Relaxed crystal structures

BaIrAs (P213), relaxed in r2SCAN+rVV10:
{"group": "P2_13", "cell": {"a": 6.666}, "sites": [["Ba", "4a", 0.1165, 0.1165, 0.1165], ["Ir", "4a", 0.8435, 0.8435, 0.8435], ["As", "4a", 0.4065, 0.4065, 0.4065]]}

BaPdAs (P213), relaxed in r2SCAN+rVV10:
{"group": "P2_13", "cell": {"a": 6.75}, "sites": [["Ba", "4a", 0.1372, 0.1372, 0.1372], ["Pd", "4a", 0.846, 0.846, 0.846], ["As", "4a", 0.4216, 0.4216, 0.4216]]}

SrPdAs (P213), relaxed in r2SCAN+rVV10:
{"group": "P2_13", "cell": {"a": 6.585}, "sites": [["Sr", "4a", 0.1471, 0.1471, 0.1471], ["Pd", "4a", 0.8369, 0.8369, 0.8369], ["As", "4a", 0.4327, 0.4327, 0.4327]]}

PdSiAs (P213), relaxed in r2SCAN+rVV10:
{"group": "P2_13", "cell": {"a": 5.934}, "sites": [["Pd", "4a", 0.9906, 0.9906, 0.9906], ["As", "4a", 0.6187, 0.6187, 0.6187], ["Si", "4a", 0.3881, 0.3881, 0.3881]]}

AuGeAs (P213), relaxed in PBE:
{"group": "P2_13", "cell": {"a": 6.244}, "sites": [["Au", "4a", 0.9971, 0.9971, 0.9971], ["As", "4a", 0.6202, 0.6202, 0.6202], ["Ge", "4a", 0.3899, 0.3899, 0.3899]]}

AuGeAs (P213), relaxed in r2SCAN+rVV10:
{"group": "P2_13", "cell": {"a": 6.15}, "sites": [["Au", "4a", 0.9968, 0.9968, 0.9968], ["As", "4a", 0.6187, 0.6187, 0.6187], ["Ge", "4a", 0.3893, 0.3893, 0.3893]]}

CuGeAs (P213), relaxed in PBE:
{"group": "P2_13", "cell": {"a": 5.962}, "sites": [["Cu", "4a", 1.0016, 1.0016, 1.0016], ["As", "4a", 0.6344, 0.6344, 0.6344], ["Ge", "4a", 0.3885, 0.3885, 0.3885]]}

AuSiAs (P213), relaxed in PBE:
{"group": "P2_13", "cell": {"a": 6.112}, "sites": [["Au", "4a", 0.9872, 0.9872, 0.9872], ["As", "4a", 0.6182, 0.6182, 0.6182], ["Si", "4a", 0.3924, 0.3924, 0.3924]]}

AuSnAs (P213), relaxed in r2SCAN+rVV10:
{"group": "P2_13", "cell": {"a": 6.404}, "sites": [["Au", "4a", 0.0087, 0.0087, 0.0087], ["As", "4a", 0.6249, 0.6249, 0.6249], ["Sn", "4a", 0.3858, 0.3858, 0.3858]]}

AuAsTe (P213), relaxed in r2SCAN+rVV10:
{"group": "P2_13", "cell": {"a": 6.573}, "sites": [["Au", "4a", 0.0207, 0.0207, 0.0207], ["As", "4a", 0.6128, 0.6128, 0.6128], ["Te", "4a", 0.3827, 0.3827, 0.3827]]}

LaIrAs (P213), relaxed in r2SCAN+rVV10:
{"group": "P2_13", "cell": {"a": 6.461}, "sites": [["La", "4a", 0.1535, 0.1535, 0.1535], ["Ir", "4a", 0.8222, 0.8222, 0.8222], ["As", "4a", 0.4295, 0.4295, 0.4295]]}

CaIrAs (P213), relaxed in r2SCAN+rVV10:
{"group": "P2_13", "cell": {"a": 6.356}, "sites": [["Ca", "4a", 0.1372, 0.1372, 0.1372], ["Ir", "4a", 0.8248, 0.8248, 0.8248], ["As", "4a", 0.4264, 0.4264, 0.4264]]}

PdBiAs (P213), relaxed in r2SCAN+rVV10:
{"group": "P2_13", "cell": {"a": 6.375}, "sites": [["Pd", "4a", 0.0193, 0.0193, 0.0193], ["As", "4a", 0.6243, 0.6243, 0.6243], ["Bi", "4a", 0.3749, 0.3749, 0.3749]]}

CaRhAs (P213), relaxed in PBE:
{"group": "P2_13", "cell": {"a": 6.408}, "sites": [["Ca", "4a", 0.1382, 0.1382, 0.1382], ["Rh", "4a", 0.8293, 0.8293, 0.8293], ["As", "4a", 0.4298, 0.4298, 0.4298]]}

SrRhAs (P213), relaxed in r2SCAN+rVV10:
{"group": "P2_13", "cell": {"a": 6.501}, "sites": [["Sr", "4a", 0.1253, 0.1253, 0.1253], ["Rh", "4a", 0.8379, 0.8379, 0.8379], ["As", "4a", 0.4175, 0.4175, 0.4175]]}
